Relaxed crystal structures

MgAlSi (Cmcm), relaxed in r2SCAN:
{"group": "Cmcm", "cell": {"a": 3.751, "b": 10.572, "c": 5.415}, "sites": [["Mg", "4c", 0, 0.3073, 0.25], ["Al", "4a", 0, 0, 0], ["Si", "4c", 0, 0.6128, 0.25]]}

CaIrAl (Cmcm), relaxed in r2SCAN:
{"group": "Cmcm", "cell": {"a": 4.008, "b": 10.624, "c": 5.611}, "sites": [["Ca", "4c", 0, 0.2794, 0.25], ["Al", "4a", 0, 0, 0], ["Ir", "4c", 0, 0.5546, 0.25]]}

ZrAlSi (Cmcm), relaxed in r2SCAN:
{"group": "Cmcm", "cell": {"a": 3.948, "b": 9.417, "c": 5.452}, "sites": [["Zr", "4c", 0, 0.299, 0.25], ["Al", "4a", 0, 0, 0], ["Si", "4c", 0, 0.6017, 0.25]]}

YAlSn (Cmcm), relaxed in r2SCAN:
{"group": "Cmcm", "cell": {"a": 4.23, "b": 11.057, "c": 6.061}, "sites": [["Y", "4c", 0, 0.3241, 0.25], ["Al", "4a", 0, 0, 0], ["Sn", "4c", 0, 0.6151, 0.25]]}

ZnGaAl (Cmcm), relaxed in r2SCAN:
{"group": "Cmcm", "cell": {"a": 3.847, "b": 9.622, "c": 5.416}, "sites": [["Ga", "4c", 0, 0.3396, 0.25], ["Al", "4a", 0, 0, 0], ["Zn", "4c", 0, 0.6493, 0.25]]}

LaAlGe (P63/mmc), relaxed in r2SCAN:
{"group": "P6_3/mmc", "cell": {"a": 4.276, "c": 8.971}, "sites": [["La", "2a", 0, 0, 0], ["Al", "2c", "1/3", "2/3", 0.25], ["Ge", "2d", "1/3", "2/3", 0.75]]}

YAlGe (P63/mmc), relaxed in r2SCAN:
{"group": "P6_3/mmc", "cell": {"a": 4.202, "c": 8.15}, "sites": [["Y", "2a", 0, 0, 0], ["Al", "2c", "1/3", "2/3", 0.25], ["Ge", "2d", "1/3", "2/3", 0.75]]}
